Relaxed surfaces of Gd2ZrO5 (C2/c)

Miller indices refer to the conventional cell with roughly a = 12.0 Å, b = 5.3 Å, c = 7.5 Å, beta = 108.1°. A slab's termination, or an adsorbate's site, needn't be the most stable one. Unless it was free, the lattice is the bulk crystal's, which may come from another functional.

A (310) slab (16 Gd, 40 O and 8 Zr atoms), relaxed in r2SCAN:
64
Lattice="7.5924 0 0 2.0295 9.8139 0 0 0 28.396" pbc="T T F"
O 5.743 5.506 8.932
O 3.853 9.049 8.96
O 7.357 1.93 9.066
O 3.958 1.97 9.107
O 7.623 9.269 9.304
Gd 1.873 2.989 9.517
Zr 7.582 0.008 9.723
Gd 5.691 3.455 9.666
Zr 3.583 0.07 9.819
Gd 3.996 6.684 9.832
Gd 7.432 6.752 9.863
O 1.944 7.519 10.291
O 3.422 4.427 10.467
O 7.962 4.392 10.499
O 5.681 7.871 10.494
O 1.858 1.201 10.613
O 7.293 0.109 11.708
O 3.92 0.185 11.912
O 5.688 3.687 11.977
O 4.107 6.536 12.148
O 7.329 6.531 12.123
Gd 1.917 7.678 12.536
Zr 3.768 4.522 12.55
Zr 7.576 4.518 12.585
Gd 5.645 1.29 12.834
Gd 1.809 1.054 12.853
Gd 5.767 7.985 12.853
O 1.881 5.221 13.101
O 3.492 2.58 13.181
O 7.719 2.475 13.332
O 3.547 8.782 13.713
O 7.934 8.76 13.791
O 7.251 4.843 14.605
O 4.045 4.821 14.683
O 5.437 1.314 15.064
O 2.071 1.21 15.215
O 5.711 8.382 15.295
Gd 3.754 2.735 15.543
Gd 1.825 5.618 15.543
Gd 7.51 2.5 15.562
Zr 3.824 9.082 15.846
Zr 7.609 9.085 15.811
Gd 5.675 5.926 15.86
O 3.485 7.067 16.247
O 7.856 7.073 16.273
O 7.467 0.102 16.419
O 1.643 3.605 16.484
O 5.862 3.681 16.688
O 3.705 2.589 17.783
O 1.911 5.732 17.902
O 4.171 9.176 17.929
O 7.222 9.212 17.897
O 5.648 6.084 18.105
Gd 7.753 6.852 18.533
Zr 1.98 3.719 18.577
Gd 3.596 6.92 18.564
Gd 7.464 0.335 18.73
Zr 5.573 3.782 18.673
Gd 3.69 0.801 18.879
O 7.562 4.335 19.092
O 1.604 1.819 19.289
O 5.798 1.859 19.33
O 3.74 4.555 19.436
O 1.849 8.097 19.464
